Relaxed structures from a DFT study of benzotriazole adsorbed on bare TiN(100)

They can include metastable forms and reference structures, such as a clean host or a free molecule. Learned potentials proposed many of the starting structures, and made any amorphous part.

A slab (C6H5N55Ti52), relaxed in r2SCAN+rVV10 with the first 52 atoms held:
118
Lattice="10.77 0 0 0 10.77 0 0 0 27" pbc="T T F"
N 0 0 5
Ti 2.071 0.414 5
N 4.142 0.828 5
Ti 6.213 1.243 5
N 8.285 1.657 5
Ti 10.356 2.071 5
N 1.657 2.485 5
Ti 3.728 2.9 5
N 5.799 3.314 5
Ti 7.87 3.728 5
N 9.941 4.142 5
Ti 1.243 4.557 5
N 3.314 4.971 5
Ti 5.385 5.385 5
N 7.456 5.799 5
Ti 9.527 6.213 5
N 0.828 6.628 5
Ti 2.9 7.042 5
N 4.971 7.456 5
Ti 7.042 7.87 5
N 9.113 8.285 5
Ti 0.414 8.699 5
N 2.485 9.113 5
Ti 4.557 9.527 5
N 6.628 9.941 5
Ti 8.699 10.356 5
Ti 0 0 7.112
N 2.071 0.414 7.112
Ti 4.142 0.828 7.112
N 6.213 1.243 7.112
Ti 8.285 1.657 7.112
N 10.356 2.071 7.112
Ti 1.657 2.485 7.112
N 3.728 2.9 7.112
Ti 5.799 3.314 7.112
N 7.87 3.728 7.112
Ti 9.941 4.142 7.112
N 1.243 4.557 7.112
Ti 3.314 4.971 7.112
N 5.385 5.385 7.112
Ti 7.456 5.799 7.112
N 9.527 6.213 7.112
Ti 0.828 6.628 7.112
N 2.9 7.042 7.112
Ti 4.971 7.456 7.112
N 7.042 7.87 7.112
Ti 9.113 8.285 7.112
N 0.414 8.699 7.112
Ti 2.485 9.113 7.112
N 4.557 9.527 7.112
Ti 6.628 9.941 7.112
N 8.699 10.356 7.112
Ti 2.073 0.412 9.223
N 4.143 0.827 9.238
Ti 6.215 1.242 9.222
N 8.287 1.653 9.239
Ti 10.356 2.07 9.211
N 1.655 2.489 9.239
Ti 3.726 2.9 9.222
N 5.798 3.315 9.238
Ti 7.869 3.731 9.222
N 9.941 4.146 9.239
Ti 1.24 4.575 9.229
N 3.31 4.972 9.244
Ti 5.377 5.386 9.217
N 7.457 5.801 9.24
Ti 9.54 6.234 9.221
Ti 2.88 7.037 9.23
N 4.971 7.456 9.242
Ti 7.062 7.876 9.233
Ti 0.4 8.679 9.222
N 2.485 9.111 9.24
Ti 4.565 9.526 9.217
N 6.632 9.94 9.245
Ti 8.701 10.337 9.231
N 0 10.766 9.24
N 0.827 6.628 9.252
N 9.114 8.284 9.251
Ti 0.002 0.009 11.223
Ti 4.14 0.827 11.229
Ti 8.288 1.659 11.228
Ti 1.654 2.484 11.229
Ti 5.801 3.314 11.229
Ti 9.942 4.136 11.224
Ti 3.309 4.975 11.236
Ti 7.447 5.796 11.224
Ti 4.97 7.456 11.229
Ti 2.493 9.112 11.226
Ti 6.631 9.939 11.236
N 9.509 6.18 11.273
N 0.438 8.727 11.277
N 2.074 0.416 11.384
N 6.214 1.243 11.384
N 10.356 2.071 11.378
N 3.727 2.899 11.383
N 7.867 3.726 11.385
N 1.241 4.548 11.39
N 5.38 5.382 11.382
Ti 0.815 6.638 11.364
N 2.907 7.048 11.393
N 7.032 7.864 11.399
Ti 9.128 8.275 11.367
N 4.561 9.53 11.381
N 8.7 10.367 11.395
N 0.144 7.069 13.42
N 9.796 7.816 13.393
H 2.252 5.6 14.627
C 0.459 6.797 14.719
N 9.409 8.012 14.688
H 8.581 8.552 14.869
C 1.512 6.065 15.268
C 10.263 7.401 15.554
C 1.564 5.962 16.653
C 10.314 7.299 16.939
H 2.368 5.4 17.112
C 0.603 6.565 17.471
H 9.572 7.763 17.575
H 0.682 6.459 18.545

A slab (C6H5N55Ti52), relaxed in r2SCAN+rVV10 with the first 52 atoms held:
118
Lattice="10.77 0 0 0 10.77 0 0 0 27" pbc="T T F"
N 0 0 5
Ti 2.071 0.414 5
N 4.142 0.828 5
Ti 6.213 1.243 5
N 8.285 1.657 5
Ti 10.356 2.071 5
N 1.657 2.485 5
Ti 3.728 2.9 5
N 5.799 3.314 5
Ti 7.87 3.728 5
N 9.941 4.142 5
Ti 1.243 4.557 5
N 3.314 4.971 5
Ti 5.385 5.385 5
N 7.456 5.799 5
Ti 9.527 6.213 5
N 0.828 6.628 5
Ti 2.9 7.042 5
N 4.971 7.456 5
Ti 7.042 7.87 5
N 9.113 8.285 5
Ti 0.414 8.699 5
N 2.485 9.113 5
Ti 4.557 9.527 5
N 6.628 9.941 5
Ti 8.699 10.356 5
Ti 0 0 7.112
N 2.071 0.414 7.112
Ti 4.142 0.828 7.112
N 6.213 1.243 7.112
Ti 8.285 1.657 7.112
N 10.356 2.071 7.112
Ti 1.657 2.485 7.112
N 3.728 2.9 7.112
Ti 5.799 3.314 7.112
N 7.87 3.728 7.112
Ti 9.941 4.142 7.112
N 1.243 4.557 7.112
Ti 3.314 4.971 7.112
N 5.385 5.385 7.112
Ti 7.456 5.799 7.112
N 9.527 6.213 7.112
Ti 0.828 6.628 7.112
N 2.9 7.042 7.112
Ti 4.971 7.456 7.112
N 7.042 7.87 7.112
Ti 9.113 8.285 7.112
N 0.414 8.699 7.112
Ti 2.485 9.113 7.112
N 4.557 9.527 7.112
Ti 6.628 9.941 7.112
N 8.699 10.356 7.112
N 0 0 9.235
Ti 2.075 0.407 9.227
N 4.143 0.826 9.241
Ti 6.214 1.242 9.223
N 8.287 1.652 9.241
Ti 10.355 2.075 9.214
N 1.655 2.489 9.24
Ti 3.726 2.899 9.222
N 5.797 3.313 9.239
Ti 7.867 3.728 9.223
N 9.94 4.147 9.241
Ti 1.24 4.575 9.229
N 3.308 4.973 9.243
Ti 5.376 5.383 9.22
N 7.456 5.798 9.241
Ti 9.537 6.231 9.224
Ti 2.877 7.044 9.234
N 4.968 7.455 9.24
Ti 7.056 7.871 9.228
N 9.114 8.283 9.248
Ti 0.402 8.682 9.214
N 2.487 9.113 9.242
Ti 4.561 9.526 9.219
N 6.631 9.939 9.244
Ti 8.703 10.336 9.236
N 0.825 6.63 9.26
Ti 0.013 0.008 11.218
Ti 4.135 0.824 11.237
Ti 8.289 1.661 11.23
Ti 1.654 2.485 11.231
Ti 5.796 3.311 11.231
Ti 9.941 4.139 11.229
Ti 3.305 4.974 11.235
Ti 7.444 5.787 11.229
Ti 4.973 7.456 11.226
N 0.437 8.746 11.215
Ti 6.625 9.938 11.235
N 9.513 6.188 11.325
Ti 2.499 9.111 11.259
N 2.072 0.417 11.375
N 6.214 1.241 11.383
N 10.354 2.072 11.38
N 3.725 2.898 11.383
N 7.865 3.722 11.383
N 1.238 4.553 11.39
N 5.376 5.38 11.382
Ti 0.81 6.64 11.363
N 2.897 7.038 11.372
N 7.027 7.859 11.389
Ti 9.097 8.247 11.352
N 4.564 9.528 11.37
N 8.701 10.357 11.41
N 0.347 7.482 13.435
N 9.879 8.045 13.393
H 3.161 7.478 13.943
H 9.212 9.885 13.929
C 1.193 8.372 14.038
C 2.587 8.356 14.202
N 9.929 9.208 14.152
C 0.46 9.516 14.439
C 3.19 9.49 14.757
H 4.265 9.496 14.892
C 1.058 10.637 14.992
C 2.449 10.608 15.137
H 0.478 0.732 15.288
H 2.957 0.698 15.555

A slab (C6H5N55Ti52), relaxed in r2SCAN+rVV10 with the first 52 atoms held:
118
Lattice="10.77 0 0 0 10.77 0 0 0 27" pbc="T T F"
N 0 0 5
Ti 2.071 0.414 5
N 4.142 0.828 5
Ti 6.213 1.243 5
N 8.285 1.657 5
Ti 10.356 2.071 5
N 1.657 2.485 5
Ti 3.728 2.9 5
N 5.799 3.314 5
Ti 7.87 3.728 5
N 9.941 4.142 5
Ti 1.243 4.557 5
N 3.314 4.971 5
Ti 5.385 5.385 5
N 7.456 5.799 5
Ti 9.527 6.213 5
N 0.828 6.628 5
Ti 2.9 7.042 5
N 4.971 7.456 5
Ti 7.042 7.87 5
N 9.113 8.285 5
Ti 0.414 8.699 5
N 2.485 9.113 5
Ti 4.557 9.527 5
N 6.628 9.941 5
Ti 8.699 10.356 5
Ti 0 0 7.112
N 2.071 0.414 7.112
Ti 4.142 0.828 7.112
N 6.213 1.243 7.112
Ti 8.285 1.657 7.112
N 10.356 2.071 7.112
Ti 1.657 2.485 7.112
N 3.728 2.9 7.112
Ti 5.799 3.314 7.112
N 7.87 3.728 7.112
Ti 9.941 4.142 7.112
N 1.243 4.557 7.112
Ti 3.314 4.971 7.112
N 5.385 5.385 7.112
Ti 7.456 5.799 7.112
N 9.527 6.213 7.112
Ti 0.828 6.628 7.112
N 2.9 7.042 7.112
Ti 4.971 7.456 7.112
N 7.042 7.87 7.112
Ti 9.113 8.285 7.112
N 0.414 8.699 7.112
Ti 2.485 9.113 7.112
N 4.557 9.527 7.112
Ti 6.628 9.941 7.112
N 8.699 10.356 7.112
Ti 2.072 0.413 9.211
N 4.14 0.832 9.239
Ti 6.212 1.244 9.222
N 8.284 1.658 9.238
Ti 10.354 2.074 9.222
N 1.657 2.489 9.239
Ti 3.725 2.918 9.229
N 5.795 3.315 9.244
Ti 7.863 3.729 9.217
N 9.942 4.144 9.24
Ti 1.256 4.577 9.221
Ti 5.365 5.38 9.23
N 7.456 5.799 9.242
Ti 9.547 6.219 9.233
Ti 2.886 7.022 9.222
N 4.97 7.454 9.24
Ti 7.05 7.87 9.217
N 9.117 8.283 9.245
Ti 0.416 8.68 9.231
N 2.485 9.109 9.239
Ti 4.559 9.525 9.223
N 6.629 9.941 9.238
Ti 8.7 10.355 9.222
N 0.002 10.766 9.239
N 3.313 4.971 9.252
N 0.829 6.627 9.251
Ti 0.004 0.002 11.228
Ti 4.14 0.827 11.229
Ti 8.286 1.657 11.229
Ti 1.658 2.48 11.224
Ti 5.795 3.318 11.235
Ti 9.932 4.139 11.224
Ti 7.456 5.799 11.229
Ti 4.978 7.455 11.226
Ti 9.117 8.282 11.236
Ti 2.487 9.122 11.224
Ti 6.625 9.94 11.229
N 1.224 4.522 11.272
N 2.924 7.069 11.278
N 2.071 0.414 11.378
N 6.213 1.242 11.383
N 10.353 2.07 11.384
N 3.727 2.891 11.39
N 7.866 3.725 11.382
Ti 3.301 4.981 11.364
N 5.393 5.391 11.393
N 9.518 6.207 11.4
Ti 0.844 6.618 11.368
N 7.047 7.873 11.381
N 0.415 8.71 11.394
N 4.559 9.529 11.384
N 8.699 10.357 11.384
N 2.628 5.405 13.419
N 1.511 6.154 13.394
H 4.713 3.899 14.618
C 2.923 5.1 14.715
N 1.106 6.319 14.689
H 0.274 6.853 14.871
C 3.966 4.351 15.26
C 1.947 5.685 15.551
C 3.999 4.213 16.642
C 1.978 5.548 16.933
H 4.794 3.636 17.099
C 3.027 4.798 17.462
H 1.228 5.999 17.57
H 3.09 4.665 18.534

A slab (C6H5N55Ti52), relaxed in r2SCAN+rVV10 with the first 52 atoms held:
118
Lattice="10.77 0 0 0 10.77 0 0 0 27" pbc="T T F"
N 0 0 5
Ti 2.071 0.414 5
N 4.142 0.828 5
Ti 6.213 1.243 5
N 8.285 1.657 5
Ti 10.356 2.071 5
N 1.657 2.485 5
Ti 3.728 2.9 5
N 5.799 3.314 5
Ti 7.87 3.728 5
N 9.941 4.142 5
Ti 1.243 4.557 5
N 3.314 4.971 5
Ti 5.385 5.385 5
N 7.456 5.799 5
Ti 9.527 6.213 5
N 0.828 6.628 5
Ti 2.9 7.042 5
N 4.971 7.456 5
Ti 7.042 7.87 5
N 9.113 8.285 5
Ti 0.414 8.699 5
N 2.485 9.113 5
Ti 4.557 9.527 5
N 6.628 9.941 5
Ti 8.699 10.356 5
Ti 0 0 7.112
N 2.071 0.414 7.112
Ti 4.142 0.828 7.112
N 6.213 1.243 7.112
Ti 8.285 1.657 7.112
N 10.356 2.071 7.112
Ti 1.657 2.485 7.112
N 3.728 2.9 7.112
Ti 5.799 3.314 7.112
N 7.87 3.728 7.112
Ti 9.941 4.142 7.112
N 1.243 4.557 7.112
Ti 3.314 4.971 7.112
N 5.385 5.385 7.112
Ti 7.456 5.799 7.112
N 9.527 6.213 7.112
Ti 0.828 6.628 7.112
N 2.9 7.042 7.112
Ti 4.971 7.456 7.112
N 7.042 7.87 7.112
Ti 9.113 8.285 7.112
N 0.414 8.699 7.112
Ti 2.485 9.113 7.112
N 4.557 9.527 7.112
Ti 6.628 9.941 7.112
N 8.699 10.356 7.112
N 0.002 0 9.24
Ti 2.077 0.394 9.233
N 4.141 0.824 9.245
Ti 6.212 1.242 9.222
N 8.286 1.658 9.238
Ti 10.357 2.079 9.217
N 1.657 2.485 9.241
Ti 3.727 2.892 9.217
N 5.798 3.313 9.238
Ti 7.871 3.73 9.222
N 9.943 4.146 9.244
Ti 1.238 4.576 9.23
N 3.312 4.971 9.24
Ti 5.383 5.383 9.223
N 7.46 5.801 9.24
Ti 9.546 6.216 9.229
Ti 2.88 7.055 9.222
N 4.966 7.456 9.24
Ti 7.04 7.869 9.211
N 9.116 8.284 9.239
Ti 0.435 8.686 9.221
Ti 4.538 9.525 9.23
N 6.624 9.94 9.239
Ti 8.701 10.357 9.222
N 0.829 6.629 9.252
N 2.485 9.113 9.251
Ti 10.767 0.01 11.223
Ti 4.14 0.824 11.236
Ti 8.285 1.655 11.228
Ti 1.657 2.486 11.229
Ti 5.798 3.316 11.229
Ti 9.946 4.146 11.235
Ti 3.314 4.963 11.227
Ti 7.455 5.802 11.229
Ti 4.98 7.454 11.224
Ti 9.108 8.284 11.224
Ti 6.63 9.938 11.228
N 2.926 7.019 11.284
N 0.378 8.719 11.266
N 2.065 0.421 11.403
N 6.215 1.242 11.384
N 10.353 2.076 11.381
N 3.731 2.894 11.382
N 7.87 3.729 11.383
N 1.249 4.548 11.393
N 5.387 5.382 11.384
N 9.52 6.215 11.39
Ti 0.841 6.639 11.363
N 7.042 7.87 11.378
Ti 2.479 9.095 11.366
N 4.569 9.526 11.391
N 8.698 10.359 11.384
N 1.225 7.34 13.42
N 1.984 8.45 13.392
H 10.297 5.388 14.589
C 0.74 7.171 14.683
N 1.979 8.975 14.654
H 2.472 9.834 14.822
C 10.672 6.19 15.214
C 1.217 8.223 15.496
C 10.337 6.295 16.559
C 0.887 8.327 16.841
H 9.685 5.553 17.003
C 0.05 7.34 17.356
H 1.256 9.135 17.46
H 10.534 7.384 18.399

A slab (C6H5N55Ti52), relaxed in rev-vdW-DF2 with the first 52 atoms held:
118
Lattice="10.7851 0 0 0 10.7851 0 0 0 27.0378" pbc="T T F"
N 0 0 5.007
Ti 2.074 0.415 5.007
N 4.148 0.829 5.007
Ti 6.222 1.245 5.007
N 8.297 1.659 5.007
Ti 10.37 2.074 5.007
N 1.659 2.489 5.007
Ti 3.733 2.904 5.007
N 5.807 3.319 5.007
Ti 7.881 3.733 5.007
N 9.955 4.148 5.007
Ti 1.245 4.563 5.007
N 3.319 4.978 5.007
Ti 5.393 5.393 5.007
N 7.466 5.807 5.007
Ti 9.54 6.222 5.007
N 0.829 6.637 5.007
Ti 2.904 7.052 5.007
N 4.978 7.466 5.007
Ti 7.052 7.881 5.007
N 9.126 8.297 5.007
Ti 0.415 8.711 5.007
N 2.489 9.126 5.007
Ti 4.563 9.54 5.007
N 6.637 9.955 5.007
Ti 8.711 10.37 5.007
Ti 0 0 7.122
N 2.074 0.415 7.122
Ti 4.148 0.829 7.122
N 6.222 1.245 7.122
Ti 8.297 1.659 7.122
N 10.37 2.074 7.122
Ti 1.659 2.489 7.122
N 3.733 2.904 7.122
Ti 5.807 3.319 7.122
N 7.881 3.733 7.122
Ti 9.955 4.148 7.122
N 1.245 4.563 7.122
Ti 3.319 4.978 7.122
N 5.393 5.393 7.122
Ti 7.466 5.807 7.122
N 9.54 6.222 7.122
Ti 0.829 6.637 7.122
N 2.904 7.052 7.122
Ti 4.978 7.466 7.122
N 7.052 7.881 7.122
Ti 9.126 8.297 7.122
N 0.415 8.711 7.122
Ti 2.489 9.126 7.122
N 4.563 9.54 7.122
Ti 6.637 9.955 7.122
N 8.711 10.37 7.122
Ti 2.076 0.413 9.231
Ti 6.224 1.243 9.23
Ti 10.371 2.073 9.221
Ti 3.732 2.904 9.23
Ti 7.88 3.735 9.23
Ti 1.242 4.581 9.239
Ti 5.386 5.393 9.226
Ti 9.554 6.242 9.232
Ti 2.884 7.047 9.239
Ti 7.072 7.887 9.242
Ti 0.402 8.691 9.234
Ti 4.57 9.54 9.226
Ti 8.713 10.352 9.241
N 4.149 0.829 9.251
N 8.298 1.655 9.253
N 1.657 2.493 9.253
N 5.807 3.319 9.251
N 9.956 4.151 9.252
N 3.315 4.979 9.257
N 7.467 5.809 9.253
N 0.828 6.637 9.261
N 4.978 7.467 9.255
N 9.127 8.296 9.262
N 2.489 9.124 9.253
N 6.641 9.954 9.258
N 0 10.781 9.253
Ti 0.002 0.009 11.239
Ti 4.146 0.829 11.244
Ti 8.299 1.66 11.243
Ti 1.657 2.488 11.243
Ti 5.809 3.318 11.243
Ti 9.956 4.142 11.238
Ti 3.316 4.981 11.249
Ti 7.457 5.803 11.238
Ti 4.978 7.466 11.244
Ti 2.497 9.126 11.241
N 9.522 6.187 11.29
N 0.438 8.738 11.301
Ti 6.641 9.953 11.251
N 2.077 0.417 11.398
N 6.223 1.245 11.398
N 10.371 2.074 11.393
N 3.733 2.903 11.397
N 7.879 3.731 11.398
N 1.244 4.555 11.405
N 5.388 5.389 11.396
Ti 0.82 6.647 11.368
N 2.912 7.057 11.408
N 7.044 7.875 11.415
Ti 9.142 8.288 11.371
N 4.568 9.543 11.396
N 8.713 10.381 11.408
N 0.139 7.05 13.44
N 9.808 7.803 13.419
H 2.184 5.451 14.623
C 0.387 6.663 14.731
N 9.353 7.894 14.709
H 8.499 8.41 14.89
C 1.411 5.871 15.268
C 10.162 7.2 15.566
C 1.388 5.642 16.642
C 10.139 6.973 16.943
H 2.167 5.027 17.094
C 0.382 6.181 17.463
H 9.36 7.388 17.583
H 0.402 5.976 18.534

A slab (C6H5N55Ti52), relaxed in vdW-DF2 with the first 52 atoms held:
118
Lattice="11.0371 0 0 0 11.0371 0 0 0 27.6696" pbc="T T F"
N 0 0 5.124
Ti 2.122 0.424 5.124
N 4.245 0.849 5.124
Ti 6.367 1.274 5.124
N 8.491 1.698 5.124
Ti 10.613 2.122 5.124
N 1.698 2.547 5.124
Ti 3.821 2.972 5.124
N 5.943 3.396 5.124
Ti 8.065 3.821 5.124
N 10.188 4.245 5.124
Ti 1.274 4.67 5.124
N 3.396 5.094 5.124
Ti 5.519 5.519 5.124
N 7.641 5.943 5.124
Ti 9.763 6.367 5.124
N 0.849 6.792 5.124
Ti 2.972 7.217 5.124
N 5.094 7.641 5.124
Ti 7.217 8.065 5.124
N 9.339 8.491 5.124
Ti 0.424 8.915 5.124
N 2.547 9.339 5.124
Ti 4.67 9.763 5.124
N 6.792 10.188 5.124
Ti 8.915 10.613 5.124
Ti 0 0 7.288
N 2.122 0.424 7.288
Ti 4.245 0.849 7.288
N 6.367 1.274 7.288
Ti 8.491 1.698 7.288
N 10.613 2.122 7.288
Ti 1.698 2.547 7.288
N 3.821 2.972 7.288
Ti 5.943 3.396 7.288
N 8.065 3.821 7.288
Ti 10.188 4.245 7.288
N 1.274 4.67 7.288
Ti 3.396 5.094 7.288
N 5.519 5.519 7.288
Ti 7.641 5.943 7.288
N 9.763 6.367 7.288
Ti 0.849 6.792 7.288
N 2.972 7.217 7.288
Ti 5.094 7.641 7.288
N 7.217 8.065 7.288
Ti 9.339 8.491 7.288
N 0.424 8.915 7.288
Ti 2.547 9.339 7.288
N 4.67 9.763 7.288
Ti 6.792 10.188 7.288
N 8.915 10.613 7.288
Ti 2.126 0.421 9.447
Ti 6.369 1.273 9.448
Ti 10.613 2.122 9.435
Ti 3.819 2.972 9.448
Ti 8.063 3.824 9.447
Ti 5.509 5.519 9.443
Ti 4.681 9.762 9.442
N 4.246 0.848 9.478
N 8.492 1.694 9.481
N 1.696 2.552 9.48
N 5.942 3.397 9.478
N 10.188 4.248 9.479
Ti 1.27 4.694 9.459
N 3.392 5.096 9.485
N 7.641 5.945 9.48
Ti 9.782 6.395 9.461
N 0.848 6.792 9.488
Ti 2.943 7.211 9.459
N 5.094 7.641 9.484
Ti 7.244 8.071 9.461
N 9.339 8.491 9.487
Ti 0.405 8.888 9.461
N 2.548 9.337 9.479
N 6.797 10.186 9.486
Ti 8.917 10.587 9.461
N 0 11.034 9.479
Ti 0.004 0.014 11.505
Ti 4.242 0.848 11.513
Ti 8.493 1.698 11.513
Ti 1.696 2.549 11.512
Ti 5.945 3.395 11.513
Ti 10.187 4.235 11.507
Ti 3.393 5.099 11.521
Ti 7.629 5.938 11.508
Ti 5.095 7.641 11.514
N 0.453 8.95 11.542
Ti 2.557 9.339 11.508
Ti 6.794 10.185 11.523
N 10.613 2.122 11.648
N 9.744 6.331 11.551
N 4.674 9.767 11.65
N 2.127 0.428 11.652
N 6.367 1.274 11.652
N 3.82 2.97 11.651
N 8.061 3.817 11.652
N 1.272 4.661 11.664
N 5.514 5.515 11.651
Ti 0.835 6.798 11.665
N 2.979 7.223 11.667
N 7.205 8.058 11.669
Ti 9.35 8.48 11.667
N 8.916 10.623 11.671
N 10.063 8.033 13.738
N 0.168 7.285 13.771
H 2.407 6.001 14.996
C 0.593 7.184 15.079
N 9.761 8.371 15.055
H 9.016 9.03 15.225
C 1.713 6.538 15.63
C 10.722 7.89 15.915
C 1.892 6.621 17.014
C 10.901 7.973 17.301
H 2.745 6.134 17.468
C 0.986 7.325 17.834
H 10.207 8.512 17.933
H 1.16 7.365 18.901
